Relaxed structures: P-6m2 NbN(10-10) on Cmcm LaRh(010)

2 cells of NbN(10-10) on 1 of LaRh(010), with [1-21-3] along [100]; the film is strained by +0.0% and −4.1% in the plane and +1.2% along its normal. The learned potential PET-MAD placed the film on the substrate, for up to three pairs of terminations. DFT then relaxed up to 6 Å on each side of the interface, with the rest of the substrate held and the rest of the film rigid, and the same atoms of each slab alone.

The interface (4 La, 10 N, 10 Nb and 4 Rh atoms), relaxed in r2SCAN+rVV10:
28
Lattice="3.966 0 0 0 4.0978 0 0 0 35.84" pbc="T T F"
La 1.978 1.028 7.003
Rh 3.954 3.072 7.576
Rh 3.966 1.025 9.582
La 1.978 3.076 10.105
La 3.963 1.027 12.609
Rh 1.98 3.058 13.228
La 3.962 3.106 15.616
Rh 1.978 1.056 15.92
N 1.979 1.05 17.983
N 3.962 3.099 18.033
Nb 3.962 1.05 18.718
Nb 1.979 3.099 18.716
N 2.968 0.027 20.425
N 0.99 2.073 20.425
Nb 0.987 0.025 21.299
Nb 2.971 2.075 21.299
N 1.98 1.049 23.009
N 3.963 3.098 23.009
Nb 3.96 1.05 23.884
Nb 1.977 3.099 23.884
N 2.966 0.028 25.596
N 0.983 2.077 25.596
Nb 0.984 0.028 26.477
Nb 2.967 2.077 26.477
N 1.976 1.053 28.158
N 3.959 3.102 28.158
Nb 3.961 1.058 29.056
Nb 1.978 3.107 29.056

The slab of Cmcm LaRh(010) alone (4 La and 4 Rh atoms), relaxed in r2SCAN+rVV10:
8
Lattice="3.966 0 0 0 4.0978 0 0 0 22.4" pbc="T T F"
La 1.978 1.028 6.855
Rh 3.954 3.072 7.428
Rh 3.966 1.025 9.434
La 1.978 3.076 9.957
La 3.963 1.027 12.526
Rh 1.98 3.075 13.102
Rh 1.979 1.025 15.078
La 3.963 3.076 15.674

The strained slab of P-6m2 NbN(10-10) alone (10 N and 10 Nb atoms), relaxed in r2SCAN+rVV10:
20
Lattice="3.966 0 0 0 4.0978 0 0 0 25.6" pbc="T T F"
N 1.978 1.044 7.274
N 3.961 3.093 7.274
Nb 3.961 1.045 7.906
Nb 1.978 3.094 7.906
N 2.969 0.021 9.669
N 0.986 2.07 9.669
Nb 0.987 0.02 10.54
Nb 2.97 2.069 10.54
N 1.978 1.046 12.265
N 3.961 3.095 12.265
Nb 3.958 1.047 13.139
Nb 1.975 3.096 13.139
N 2.964 0.024 14.852
N 0.981 2.073 14.852
Nb 0.982 0.025 15.732
Nb 2.965 2.074 15.732
N 1.974 1.049 17.414
N 3.957 3.098 17.414
Nb 3.959 1.055 18.312
Nb 1.976 3.103 18.312
